Relaxed structures from a DFT study of these cases:
- (tert-butylimido)tris(dimethylamido)tantalum adsorbed on a full inhibitor layer of butanethiol (bound by BuSH → C4H9* + S* + ½ H2; 2.7 per nm²) on bare W(110)
- the reaction Ta(NtBu)(NMe2)3 → Ta(NtBu)(NMe2)2* + NMe2* (Ta(NtBu)(NMe2)3 = (tert-butylimido)tris(dimethylamido)tantalum) at a full inhibitor layer of butanethiol (bound by BuSH → C4H9* + S* + ½ H2; 2.7 per nm²) on bare W(110)
- the reaction Ta(NtBu)(NMe2)3 → C10H26N4Ta* + H* (by C-H scission; Ta(NtBu)(NMe2)3 = (tert-butylimido)tris(dimethylamido)tantalum) at a full inhibitor layer of butanethiol (bound by BuSH → C4H9* + S* + ½ H2; 2.7 per nm²) on bare W(110)
- the reaction [S]* + Ta(NtBu)(NMe2)3 → NMe2* + [S]Ta(NtBu)(NMe2)2* (Ta(NtBu)(NMe2)3 = (tert-butylimido)tris(dimethylamido)tantalum) at a full inhibitor layer of butanethiol (bound by BuSH → C4H9* + S* + ½ H2; 2.7 per nm²) on bare W(110)
- (tert-butylimido)tris(dimethylamido)tantalum adsorbed on a full inhibitor layer of butanethiol (bound by BuSH → C4H9* + S* + ½ H2; 2.7 per nm²), less one molecule per cell, on bare W(110)
- the reaction Ta(NtBu)(NMe2)3 → Ta(NtBu)(NMe2)2* + NMe2* (Ta(NtBu)(NMe2)3 = (tert-butylimido)tris(dimethylamido)tantalum) at a full inhibitor layer of butanethiol (bound by BuSH → C4H9* + S* + ½ H2; 2.7 per nm²), less one molecule per cell, on bare W(110)
- the reaction [S]* + Ta(NtBu)(NMe2)3 → NMe2* + [S]Ta(NtBu)(NMe2)2 (Ta(NtBu)(NMe2)3 = (tert-butylimido)tris(dimethylamido)tantalum) at a full inhibitor layer of butanethiol (bound by BuSH → C4H9* + S* + ½ H2; 2.7 per nm²), less one molecule per cell, on bare W(110)
- the reaction Ta(NtBu)(NMe2)3 → C10H26N4Ta* + H* (by C-H scission; Ta(NtBu)(NMe2)3 = (tert-butylimido)tris(dimethylamido)tantalum) at a full inhibitor layer of butanethiol (bound by BuSH → C4H9* + S* + ½ H2; 2.7 per nm²), less one molecule per cell, on bare W(110)

They can include metastable forms and reference structures, such as a clean host or a free molecule. Learned potentials proposed many of the starting structures, and made any amorphous part.

A slab (C22H54N4S3TaW84), relaxed in r2SCAN+rVV10 with the first 42 atoms held:
168
Lattice="12.9382 0 0 -5.9863 11.47 0 0 0 27.5" pbc="T T F"
W 3.862 0.273 6
W 11.586 0.819 6
W 6.373 1.365 6
W 1.159 1.912 6
W 8.883 2.458 6
W 3.669 3.004 6
W -1.545 3.55 6
W 6.179 4.096 6
W 0.965 4.643 6
W 8.69 5.189 6
W 3.476 5.735 6
W -1.738 6.281 6
W 5.986 6.827 6
W 0.772 7.374 6
W 8.497 7.92 6
W 3.283 8.466 6
W -1.931 9.012 6
W 5.793 9.558 6
W 0.579 10.104 6
W -4.635 10.651 6
W 3.09 11.197 6
W 0 0 8.235
W 7.724 0.546 8.235
W 2.51 1.092 8.235
W 10.235 1.639 8.235
W 5.021 2.185 8.235
W -0.193 2.731 8.235
W 7.531 3.277 8.235
W 2.317 3.823 8.235
W 10.042 4.37 8.235
W 4.828 4.916 8.235
W -0.386 5.462 8.235
W 7.338 6.008 8.235
W 2.124 6.554 8.235
W -3.09 7.101 8.235
W 4.635 7.647 8.235
W -0.579 8.193 8.235
W 7.145 8.739 8.235
W 1.931 9.285 8.235
W -3.283 9.832 8.235
W 4.441 10.378 8.235
W -0.772 10.924 8.235
W 3.88 0.258 10.445
W -1.556 3.556 10.435
W 0.994 4.632 10.443
W 8.476 7.942 10.432
W 11.591 0.823 10.496
W 6.383 1.366 10.481
W 1.157 1.896 10.483
W 8.89 2.454 10.494
W 3.684 3.007 10.472
W 6.175 4.103 10.467
W 8.686 5.191 10.484
W 3.48 5.73 10.493
W -1.742 6.274 10.456
W 5.959 6.833 10.469
W 0.771 7.372 10.482
W 3.283 8.472 10.488
W -1.921 9.012 10.459
W 5.798 9.583 10.493
W 0.592 10.115 10.483
W -4.628 10.666 10.477
W 3.088 11.198 10.499
W 2.575 1.118 12.605
W 5.029 2.224 12.629
W -0.23 2.816 12.618
W -0.345 5.465 12.611
W 7.412 6.013 12.623
W -3.126 7.161 12.578
W -0.627 8.204 12.628
W 7.15 8.683 12.596
W 4.445 10.296 12.648
W -0.8 10.91 12.594
W 10.302 1.643 12.681
W 7.489 3.211 12.653
W 2.309 3.874 12.663
W 4.833 4.911 12.71
W 2.049 6.593 12.677
W 4.693 7.607 12.731
W 1.946 9.26 12.668
W -3.327 9.865 12.688
W 12.888 0.077 12.845
W 7.717 0.532 12.832
W 10.107 4.35 12.751
S -1.715 6.389 14.337
C -4.899 9.874 14.346
S 1.267 2.092 14.369
S 8.323 4.633 14.413
C 11.235 0.128 14.465
H 10.54 1.064 14.536
N 4.848 6.153 14.529
C 2.139 7.89 14.629
H 1.964 9.015 14.638
H 7.366 9.013 14.638
H 4.466 10.746 14.551
H -2.681 9.764 14.725
H -5.494 10.752 14.686
H 6.806 6.915 14.938
H -0.742 11.466 14.869
H 4.199 2.002 15.026
H 2.925 5.309 14.951
H 3.161 7.865 15.021
N 7.34 0.306 15.148
C -3.673 9.844 15.271
H 0.195 10.005 15.305
Ta 7.212 2.411 15.406
C 3.85 5.587 15.463
C 5.935 6.515 15.458
H 0.159 7.694 15.471
C 0.1 11.081 15.478
H 1.13 6.281 15.677
C 1.178 7.375 15.709
H -3.78 7.747 15.703
H -3.597 10.807 15.788
H 4.281 4.694 15.921
H 2.579 10.18 15.854
C 11.743 0.122 15.95
H 9.269 0.333 15.984
H -0.172 0.505 16.011
H 6.251 5.644 16.049
C 4.252 2.156 16.112
H 10.625 4.427 16.107
H 6.133 9.466 16.063
C 2.371 11.229 16.065
H 11.108 2.747 16.236
H 5.573 7.285 16.153
H 3.617 6.293 16.269
C -3.704 8.685 16.262
H 3.501 2.918 16.353
H 11.15 0.837 16.526
N 5.58 2.539 16.546
H -0.182 11.247 16.527
H 3.936 1.22 16.596
H -1.566 8.557 16.565
N 8.452 2.746 16.651
H 4.602 9.95 16.726
C 5.655 10.245 16.657
C 10.755 3.604 16.808
H 8.325 8.77 16.867
C 1.512 7.819 17.137
H 2.019 11.311 17.101
C -2.477 8.666 17.159
H 8.695 5.33 17.305
H 2.598 7.818 17.288
H 1.192 8.856 17.283
C 9.439 3.307 17.539
H -1.407 3.888 17.525
H -2.395 9.592 17.736
H -2.517 7.832 17.861
C 5.549 2.811 17.975
H -0.231 6.868 18.006
C 6.267 10.299 18.05
H 7.324 10.578 18.003
C 8.915 4.633 18.117
H 1.236 5.901 18.101
H 4.907 3.678 18.191
C 0.847 6.92 18.172
H 10.053 1.362 18.293
H 6.549 3.006 18.347
H 5.127 1.955 18.52
H 6.198 9.334 18.554
C 9.676 2.309 18.682
H 8.008 4.483 18.703
H 5.762 11.04 18.674
H 9.672 5.084 18.765
H 8.742 2.108 19.212
H 1.016 7.276 19.191
H 10.404 2.706 19.394

A slab (C12H27S3W84), relaxed in r2SCAN+rVV10 with the first 42 atoms held:
126
Lattice="12.9382 0 0 -5.9863 11.47 0 0 0 25" pbc="T T F"
W 3.862 0.273 6
W 11.586 0.819 6
W 6.373 1.365 6
W 1.159 1.912 6
W 8.883 2.458 6
W 3.669 3.004 6
W -1.545 3.55 6
W 6.179 4.096 6
W 0.965 4.643 6
W 8.69 5.189 6
W 3.476 5.735 6
W -1.738 6.281 6
W 5.986 6.827 6
W 0.772 7.374 6
W 8.497 7.92 6
W 3.283 8.466 6
W -1.931 9.012 6
W 5.793 9.558 6
W 0.579 10.104 6
W -4.635 10.651 6
W 3.09 11.197 6
W 0 0 8.235
W 7.724 0.546 8.235
W 2.51 1.092 8.235
W 10.235 1.639 8.235
W 5.021 2.185 8.235
W -0.193 2.731 8.235
W 7.531 3.277 8.235
W 2.317 3.823 8.235
W 10.042 4.37 8.235
W 4.828 4.916 8.235
W -0.386 5.462 8.235
W 7.338 6.008 8.235
W 2.124 6.554 8.235
W -3.09 7.101 8.235
W 4.635 7.647 8.235
W -0.579 8.193 8.235
W 7.145 8.739 8.235
W 1.931 9.285 8.235
W -3.283 9.832 8.235
W 4.441 10.378 8.235
W -0.772 10.924 8.235
W 3.878 0.248 10.45
W -1.546 3.555 10.424
W 5.968 6.839 10.437
W 11.602 0.825 10.475
W 6.386 1.371 10.473
W 1.162 1.892 10.487
W 8.877 2.482 10.466
W 3.672 2.993 10.475
W 6.178 4.105 10.483
W 0.974 4.626 10.459
W 8.683 5.205 10.49
W 3.47 5.729 10.484
W -1.748 6.283 10.499
W 0.774 7.369 10.487
W 8.486 7.929 10.482
W 3.281 8.471 10.476
W -1.938 8.999 10.481
W 5.812 9.578 10.491
W 0.586 10.106 10.459
W -4.622 10.655 10.493
W 3.092 11.204 10.473
W 7.739 0.538 12.608
W 2.587 1.099 12.628
W 10.287 1.645 12.635
W 5.053 2.201 12.628
W -0.235 2.825 12.632
W 4.8 4.876 12.619
W -0.563 8.259 12.648
W 7.132 8.687 12.631
W 4.457 10.372 12.625
W -0.776 10.932 12.594
W 7.527 3.266 12.684
W 2.321 3.837 12.675
W 10.097 4.279 12.662
W -0.376 5.475 12.664
W 7.283 6.037 12.662
W 2.136 6.547 12.66
W -3.102 7.095 12.708
W 4.636 7.656 12.674
W 1.964 9.282 12.679
W -3.319 9.844 12.722
W 12.898 0.072 12.84
C 11.106 0.216 14.439
S 1.253 2.073 14.373
S 8.496 4.85 14.377
S -1.359 6.853 14.421
C 2.874 7.754 14.416
C -4.936 9.883 14.389
H 10.386 1.137 14.492
H 4.335 10.84 14.539
H 3.99 7.886 14.641
H 2.505 8.816 14.635
H 7.372 9.011 14.727
H -2.687 9.853 14.701
H -5.554 10.758 14.712
C -3.677 9.937 15.266
H 2.763 5.908 15.545
H 1.261 6.824 15.528
C 2.349 6.92 15.605
H -3.602 10.931 15.716
H -3.682 7.869 15.846
C 11.601 0.262 15.924
H -0.288 0.562 15.99
H 5.831 9.589 16.088
C -3.628 8.847 16.333
H 11.048 1.051 16.446
H -1.477 8.875 16.578
H 4.314 10.209 16.689
C 5.39 10.415 16.657
C 2.705 7.538 16.958
H 3.795 7.619 17.037
H 2.309 8.559 16.998
H -4.526 8.942 16.954
C -2.377 8.951 17.192
H -2.344 9.905 17.723
H -2.343 8.15 17.933
H 2.54 5.699 18.093
H 1.064 6.663 18.068
C 2.153 6.721 18.117
C 5.956 10.444 18.069
H 7.032 10.634 18.056
H 5.788 9.497 18.584
H 5.491 11.235 18.661
H 2.424 7.16 19.079

A slab (C12H27S3W84), relaxed in r2SCAN+rVV10 with the first 42 atoms held:
126
Lattice="12.9382 0 0 -5.9863 11.47 0 0 0 25" pbc="T T F"
W 3.862 0.273 6
W 11.586 0.819 6
W 6.373 1.365 6
W 1.159 1.912 6
W 8.883 2.458 6
W 3.669 3.004 6
W -1.545 3.55 6
W 6.179 4.096 6
W 0.965 4.643 6
W 8.69 5.189 6
W 3.476 5.735 6
W -1.738 6.281 6
W 5.986 6.827 6
W 0.772 7.374 6
W 8.497 7.92 6
W 3.283 8.466 6
W -1.931 9.012 6
W 5.793 9.558 6
W 0.579 10.104 6
W -4.635 10.651 6
W 3.09 11.197 6
W 0 0 8.235
W 7.724 0.546 8.235
W 2.51 1.092 8.235
W 10.235 1.639 8.235
W 5.021 2.185 8.235
W -0.193 2.731 8.235
W 7.531 3.277 8.235
W 2.317 3.823 8.235
W 10.042 4.37 8.235
W 4.828 4.916 8.235
W -0.386 5.462 8.235
W 7.338 6.008 8.235
W 2.124 6.554 8.235
W -3.09 7.101 8.235
W 4.635 7.647 8.235
W -0.579 8.193 8.235
W 7.145 8.739 8.235
W 1.931 9.285 8.235
W -3.283 9.832 8.235
W 4.441 10.378 8.235
W -0.772 10.924 8.235
W 3.882 0.258 10.436
W -1.545 3.541 10.423
W 5.975 6.859 10.449
W 11.592 0.824 10.483
W 6.377 1.377 10.463
W 1.162 1.9 10.476
W 8.876 2.46 10.484
W 3.667 2.989 10.485
W 6.177 4.11 10.479
W 0.975 4.628 10.475
W 8.682 5.203 10.483
W 3.472 5.73 10.48
W -1.745 6.275 10.502
W 0.773 7.362 10.489
W 8.478 7.913 10.47
W 3.273 8.46 10.47
W -1.945 8.988 10.479
W 5.797 9.568 10.485
W 0.582 10.113 10.454
W -4.638 10.646 10.506
W 3.094 11.205 10.481
W 2.597 1.026 12.647
W 5.065 2.195 12.619
W -0.246 2.751 12.62
W 10.052 4.315 12.606
W 4.807 4.881 12.62
W 7.275 6.05 12.62
W 4.607 7.667 12.639
W 1.912 9.221 12.644
W -3.241 9.813 12.606
W 4.414 10.435 12.609
W -0.747 10.919 12.6
W 7.747 0.54 12.666
W 10.227 1.638 12.719
W 7.503 3.287 12.683
W 2.343 3.8 12.658
W -0.423 5.435 12.667
W 2.125 6.522 12.722
W -3.125 7.111 12.728
W -0.568 8.239 12.664
W -5.919 11.432 12.715
W 7.135 8.791 12.787
C 9.412 0.427 14.447
S 1.314 2.139 14.353
S 8.491 4.886 14.368
S -1.373 6.848 14.436
C 2.89 7.836 14.384
H 10.5 2.388 14.575
H 1.74 5.9 14.583
H 7.192 7.902 14.562
H 8.317 0.284 14.702
H 3.979 7.92 14.682
H 2.462 8.851 14.66
C 6.878 10.146 14.729
H 3.882 10.932 14.782
H 5.87 10.338 15.095
H -5.389 10.926 15.11
C 9.959 1.604 15.239
C 2.215 6.765 15.217
C 7.317 8.805 15.288
H -4.551 8.79 15.508
H 9.123 2.201 15.614
H 3.998 5.669 15.661
H 1.322 7.175 15.697
H 11.838 0.81 15.89
H 2.09 4.136 16.179
C 3.118 6.04 16.203
H 5.443 8.35 16.221
C 10.979 1.321 16.33
H -1.047 3.283 16.27
C 6.504 8.336 16.493
H 6.759 7.295 16.711
C 2.405 4.893 16.901
H 3.479 6.772 16.934
C 11.44 2.607 17.002
H 10.532 0.638 17.062
H 1.514 5.248 17.425
H 10.604 3.132 17.471
H 6.483 10.248 17.521
H 3.056 4.408 17.628
C 6.748 9.208 17.717
H -0.751 2.402 17.77
H 7.799 9.181 18.008
H 6.157 8.864 18.567

A slab (C22H54N4S3TaW84), relaxed in r2SCAN+rVV10 with the first 42 atoms held:
168
Lattice="12.9382 0 0 -5.9863 11.47 0 0 0 27.5" pbc="T T F"
W 3.862 0.273 6
W 11.586 0.819 6
W 6.373 1.365 6
W 1.159 1.912 6
W 8.883 2.458 6
W 3.669 3.004 6
W -1.545 3.55 6
W 6.179 4.096 6
W 0.965 4.643 6
W 8.69 5.189 6
W 3.476 5.735 6
W -1.738 6.281 6
W 5.986 6.827 6
W 0.772 7.374 6
W 8.497 7.92 6
W 3.283 8.466 6
W -1.931 9.012 6
W 5.793 9.558 6
W 0.579 10.104 6
W -4.635 10.651 6
W 3.09 11.197 6
W 0 0 8.235
W 7.724 0.546 8.235
W 2.51 1.092 8.235
W 10.235 1.639 8.235
W 5.021 2.185 8.235
W -0.193 2.731 8.235
W 7.531 3.277 8.235
W 2.317 3.823 8.235
W 10.042 4.37 8.235
W 4.828 4.916 8.235
W -0.386 5.462 8.235
W 7.338 6.008 8.235
W 2.124 6.554 8.235
W -3.09 7.101 8.235
W 4.635 7.647 8.235
W -0.579 8.193 8.235
W 7.145 8.739 8.235
W 1.931 9.285 8.235
W -3.283 9.832 8.235
W 4.441 10.378 8.235
W -0.772 10.924 8.235
W -1.563 3.538 10.415
W 5.974 6.842 10.439
W 0.59 10.127 10.45
W 3.885 0.277 10.465
W 11.593 0.813 10.474
W 6.397 1.365 10.502
W 1.157 1.9 10.465
W 8.87 2.452 10.494
W 3.657 3.004 10.47
W 6.182 4.096 10.505
W 0.968 4.632 10.464
W 8.669 5.179 10.503
W 3.472 5.738 10.474
W -1.748 6.271 10.49
W 0.775 7.37 10.479
W 8.493 7.902 10.454
W 3.28 8.467 10.456
W -1.928 9.013 10.489
W 5.806 9.552 10.461
W -4.63 10.646 10.499
W 3.093 11.208 10.473
W 5.04 2.234 12.641
W -0.266 2.75 12.588
W 2.329 3.83 12.623
W 10.015 4.283 12.609
W 4.811 4.91 12.64
W -0.439 5.439 12.639
W 7.25 6.087 12.618
W 4.608 7.676 12.633
W -0.531 8.245 12.633
W 1.922 9.235 12.624
W -3.264 9.805 12.595
W 4.435 10.427 12.571
W 7.769 0.544 12.732
W 2.577 1.059 12.661
W 10.246 1.645 12.728
W 2.124 6.537 12.707
W -3.101 7.112 12.729
W 7.102 8.784 12.719
W -5.927 11.43 12.688
W -0.708 10.894 12.827
W 7.458 3.298 12.974
H 4.626 2.008 14.342
S 1.267 2.345 14.335
S 8.825 5.495 14.313
C 9.62 0.252 14.361
S -1.266 6.847 14.405
C 2.88 7.877 14.36
C -2.471 11.086 14.385
H 10.484 2.301 14.632
H 1.669 5.99 14.599
H 2.486 8.924 14.587
H 4.118 10.725 14.609
H 8.535 0.092 14.676
H 3.953 7.93 14.714
C 7.047 9.808 14.735
H 3.014 0.534 14.763
H 4.854 4.097 14.85
H -3.07 10.235 14.768
H -5.663 10.916 14.761
N -1.111 10.983 14.911
H 6.015 9.775 15.093
C 10.187 1.356 15.237
N 6.826 3.344 15.242
C 2.082 6.9 15.201
H 6.081 5.334 15.311
H -4.059 8.837 15.447
H 12.237 0.804 15.541
Ta 6.113 1.238 15.465
C 5.737 4.308 15.484
H 1.155 7.388 15.515
H -1.624 9.051 15.604
H 3.308 2.569 15.663
H 6.999 7.257 15.704
H 9.348 1.732 15.817
C 7.922 9.181 15.848
C -1.012 9.903 15.902
H 3.597 5.628 16.036
H 0.024 9.578 15.972
C 11.387 1.121 16.141
H -0.99 3.213 16.175
H 8.763 3.275 16.162
C 7.762 3.634 16.363
C 2.774 6.253 16.39
H 5.382 4.232 16.52
H 7.836 4.712 16.528
C 7.257 7.968 16.497
N 7.221 0.404 16.63
H 1.365 4.617 16.615
H 2.245 9.363 16.593
H -4.796 9.923 16.63
H 3.625 10.471 16.576
C 3.49 2.332 16.705
H 5.208 8.675 16.692
H 11.176 0.312 16.848
N 4.837 1.841 16.912
C -1.186 2.402 16.883
H -1.345 10.275 16.876
H 2.736 1.597 17.03
H 3.212 7.046 17.005
H 7.997 7.47 17.132
C 1.777 5.441 17.206
C 2.82 10.073 17.188
H 3.316 3.244 17.288
H 7.39 3.18 17.287
C 6.016 8.287 17.316
H -0.287 2.265 17.486
H 10.947 2.73 17.547
H 0.942 6.069 17.527
C 1.897 11.177 17.714
H 5.635 7.393 17.817
H 9.394 1.259 17.915
H 3.268 9.53 18.025
H 2.239 5.017 18.1
H 6.228 9.038 18.084
H 0.432 9.616 18.152
C 5.118 1.915 18.333
C 8.709 0.699 18.547
H 6.137 1.621 18.547
C 0.895 10.467 18.649
H 4.973 2.945 18.695
H 4.43 1.281 18.915
H 0.107 11.13 18.997
H 8.068 1.415 19.064
H 9.294 0.168 19.302
H 1.434 10.089 19.522

A slab (C22H54N4S3TaW84), relaxed in r2SCAN+rVV10 with the first 42 atoms held:
168
Lattice="12.9382 0 0 -5.9863 11.47 0 0 0 27.5" pbc="T T F"
W 3.862 0.273 6
W 11.586 0.819 6
W 6.373 1.365 6
W 1.159 1.912 6
W 8.883 2.458 6
W 3.669 3.004 6
W -1.545 3.55 6
W 6.179 4.096 6
W 0.965 4.643 6
W 8.69 5.189 6
W 3.476 5.735 6
W -1.738 6.281 6
W 5.986 6.827 6
W 0.772 7.374 6
W 8.497 7.92 6
W 3.283 8.466 6
W -1.931 9.012 6
W 5.793 9.558 6
W 0.579 10.104 6
W -4.635 10.651 6
W 3.09 11.197 6
W 0 0 8.235
W 7.724 0.546 8.235
W 2.51 1.092 8.235
W 10.235 1.639 8.235
W 5.021 2.185 8.235
W -0.193 2.731 8.235
W 7.531 3.277 8.235
W 2.317 3.823 8.235
W 10.042 4.37 8.235
W 4.828 4.916 8.235
W -0.386 5.462 8.235
W 7.338 6.008 8.235
W 2.124 6.554 8.235
W -3.09 7.101 8.235
W 4.635 7.647 8.235
W -0.579 8.193 8.235
W 7.145 8.739 8.235
W 1.931 9.285 8.235
W -3.283 9.832 8.235
W 4.441 10.378 8.235
W -0.772 10.924 8.235
W -1.565 3.539 10.418
W 5.972 6.849 10.443
W 0.592 10.126 10.45
W 3.885 0.275 10.465
W 11.591 0.816 10.468
W 6.396 1.363 10.503
W 1.158 1.904 10.463
W 8.868 2.45 10.492
W 3.657 3.002 10.47
W 6.179 4.092 10.501
W 0.967 4.631 10.465
W 8.669 5.178 10.5
W 3.472 5.734 10.47
W -1.75 6.272 10.491
W 0.776 7.369 10.478
W 8.486 7.911 10.466
W 3.281 8.465 10.459
W -1.926 9.013 10.484
W 5.808 9.556 10.466
W -4.631 10.648 10.496
W 3.095 11.206 10.475
W 5.037 2.23 12.641
W -0.264 2.744 12.588
W 2.33 3.832 12.622
W 10.008 4.284 12.611
W 4.814 4.912 12.64
W -0.44 5.438 12.642
W 7.257 6.042 12.588
W 4.601 7.672 12.629
W -0.529 8.243 12.629
W 1.922 9.232 12.624
W -3.254 9.798 12.595
W 4.426 10.416 12.575
W 7.769 0.538 12.733
W 2.573 1.052 12.661
W 10.246 1.642 12.718
W 2.124 6.534 12.705
W -3.09 7.112 12.725
W -5.933 11.422 12.682
W 7.127 8.795 12.767
W -0.712 10.89 12.831
W 7.454 3.287 12.975
H 4.627 1.991 14.344
S 1.288 2.354 14.333
S 8.822 5.526 14.319
C 9.627 0.27 14.361
S -1.257 6.85 14.408
C 2.868 7.868 14.358
C -2.481 11.057 14.399
H 7.004 7.877 14.534
H 10.427 2.346 14.596
H 1.667 5.982 14.605
H 2.476 8.916 14.585
H 4.108 10.741 14.617
H 8.54 0.11 14.673
H 3.944 7.92 14.698
C 7.005 10.135 14.733
H 2.992 0.488 14.794
H -3.069 10.174 14.753
H 4.85 4.077 14.856
N -1.117 10.959 14.916
H 6.036 10.443 15.117
H -5.171 10.82 15.121
C 10.175 1.399 15.22
N 6.825 3.332 15.243
C 2.081 6.891 15.206
H 6.073 5.318 15.311
C 7.264 8.735 15.271
H 12.258 0.968 15.539
Ta 6.119 1.217 15.461
C 5.732 4.291 15.488
H 1.156 7.375 15.53
H 8.321 8.563 15.486
H -1.627 9.035 15.632
H 3.312 2.552 15.678
H 9.325 1.756 15.797
C -1.005 9.886 15.914
H 3.609 5.62 16.017
H 0.03 9.557 15.968
C 11.389 1.253 16.126
H -1.086 3.368 16.086
H 8.767 3.293 16.154
H 5.351 8.539 16.23
C 7.759 3.628 16.363
C 2.793 6.246 16.385
H 5.381 4.213 16.526
H 7.817 4.706 16.534
C 6.404 8.369 16.482
H 2.383 9.402 16.539
N 7.247 0.39 16.616
H 1.391 4.61 16.63
H 3.735 10.544 16.597
C 3.497 2.303 16.717
H 6.511 7.298 16.688
C -1.252 2.576 16.824
H 11.218 0.464 16.865
N 4.843 1.809 16.916
H -1.319 10.268 16.891
H 2.742 1.567 17.036
H 3.243 7.039 16.993
C 1.81 5.433 17.217
C 2.919 10.111 17.17
H 3.325 3.209 17.311
H 7.401 3.161 17.286
H -0.352 2.501 17.437
H 10.862 2.89 17.47
H 0.978 6.06 17.549
H 6.683 10.248 17.531
C 6.787 9.176 17.714
C 1.949 11.178 17.694
H 9.383 1.317 17.913
H 7.827 8.987 17.994
H 3.352 9.559 18.009
H 2.285 5.01 18.103
H 0.546 9.556 18.11
C 5.121 1.855 18.338
C 8.723 0.722 18.54
H 6.14 1.557 18.548
H 6.157 8.917 18.567
C 0.967 10.424 18.616
H 4.975 2.878 18.721
H 4.434 1.209 18.906
H 0.148 11.054 18.953
H 8.056 1.405 19.069
H 9.331 0.203 19.286
H 1.508 10.067 19.496

A slab (C12H27S3W84), relaxed in r2SCAN+rVV10 with the first 42 atoms held:
126
Lattice="12.9382 0 0 -5.9863 11.47 0 0 0 25" pbc="T T F"
W 3.862 0.273 6
W 11.586 0.819 6
W 6.373 1.365 6
W 1.159 1.912 6
W 8.883 2.458 6
W 3.669 3.004 6
W -1.545 3.55 6
W 6.179 4.096 6
W 0.965 4.643 6
W 8.69 5.189 6
W 3.476 5.735 6
W -1.738 6.281 6
W 5.986 6.827 6
W 0.772 7.374 6
W 8.497 7.92 6
W 3.283 8.466 6
W -1.931 9.012 6
W 5.793 9.558 6
W 0.579 10.104 6
W -4.635 10.651 6
W 3.09 11.197 6
W 0 0 8.235
W 7.724 0.546 8.235
W 2.51 1.092 8.235
W 10.235 1.639 8.235
W 5.021 2.185 8.235
W -0.193 2.731 8.235
W 7.531 3.277 8.235
W 2.317 3.823 8.235
W 10.042 4.37 8.235
W 4.828 4.916 8.235
W -0.386 5.462 8.235
W 7.338 6.008 8.235
W 2.124 6.554 8.235
W -3.09 7.101 8.235
W 4.635 7.647 8.235
W -0.579 8.193 8.235
W 7.145 8.739 8.235
W 1.931 9.285 8.235
W -3.283 9.832 8.235
W 4.441 10.378 8.235
W -0.772 10.924 8.235
W 3.882 0.257 10.437
W -1.546 3.542 10.425
W 5.977 6.858 10.449
W 11.591 0.824 10.483
W 6.377 1.377 10.463
W 1.161 1.9 10.476
W 8.877 2.46 10.483
W 3.667 2.989 10.485
W 6.176 4.11 10.478
W 0.975 4.628 10.473
W 8.682 5.203 10.485
W 3.473 5.731 10.481
W -1.745 6.276 10.501
W 0.773 7.361 10.488
W 8.477 7.915 10.468
W 3.275 8.46 10.47
W -1.944 8.988 10.479
W 5.797 9.568 10.486
W 0.582 10.111 10.456
W -4.637 10.647 10.504
W 3.095 11.205 10.481
W 2.597 1.026 12.648
W 5.065 2.194 12.617
W -0.245 2.75 12.62
W 10.051 4.32 12.611
W 4.808 4.882 12.619
W 7.276 6.05 12.624
W 4.608 7.667 12.64
W 1.913 9.22 12.643
W -3.24 9.815 12.606
W 4.413 10.435 12.609
W -0.745 10.918 12.6
W 7.747 0.539 12.666
W 10.227 1.639 12.72
W 7.499 3.284 12.681
W 2.342 3.801 12.656
W -0.418 5.436 12.667
W 2.126 6.521 12.721
W -3.122 7.118 12.723
W -0.571 8.234 12.666
W -5.92 11.432 12.714
W 7.136 8.791 12.784
C 9.411 0.428 14.449
S 1.318 2.146 14.353
S 8.467 4.853 14.371
S -1.384 6.838 14.437
C 2.895 7.832 14.383
H 10.498 2.393 14.565
H 1.757 5.892 14.593
H 7.188 7.91 14.575
H 8.316 0.29 14.705
H 3.987 7.919 14.674
H 2.466 8.844 14.664
C 6.871 10.153 14.724
H 3.879 10.934 14.787
H 5.863 10.345 15.088
H -5.396 10.937 15.102
C 9.953 1.612 15.233
C 2.241 6.751 15.223
C 7.314 8.816 15.292
H -4.553 8.804 15.509
H 9.119 2.213 15.603
H 4.055 5.691 15.61
H 1.357 7.153 15.727
H 11.82 0.796 15.901
H 2.201 4.1 16.137
H -1.002 3.269 16.213
C 3.178 6.027 16.178
H 5.442 8.371 16.235
C 10.973 1.336 16.327
C 6.503 8.363 16.506
H 6.761 7.325 16.738
C 2.515 4.848 16.87
H 3.537 6.754 16.915
C 11.461 2.631 16.963
H 10.514 0.682 17.078
H 10.634 3.193 17.402
H 1.63 5.161 17.429
H 6.48 10.29 17.506
H 3.202 4.362 17.564
H -0.743 2.434 17.745
C 6.748 9.253 17.717
H 7.8 9.233 18.007
H 6.157 8.92 18.572
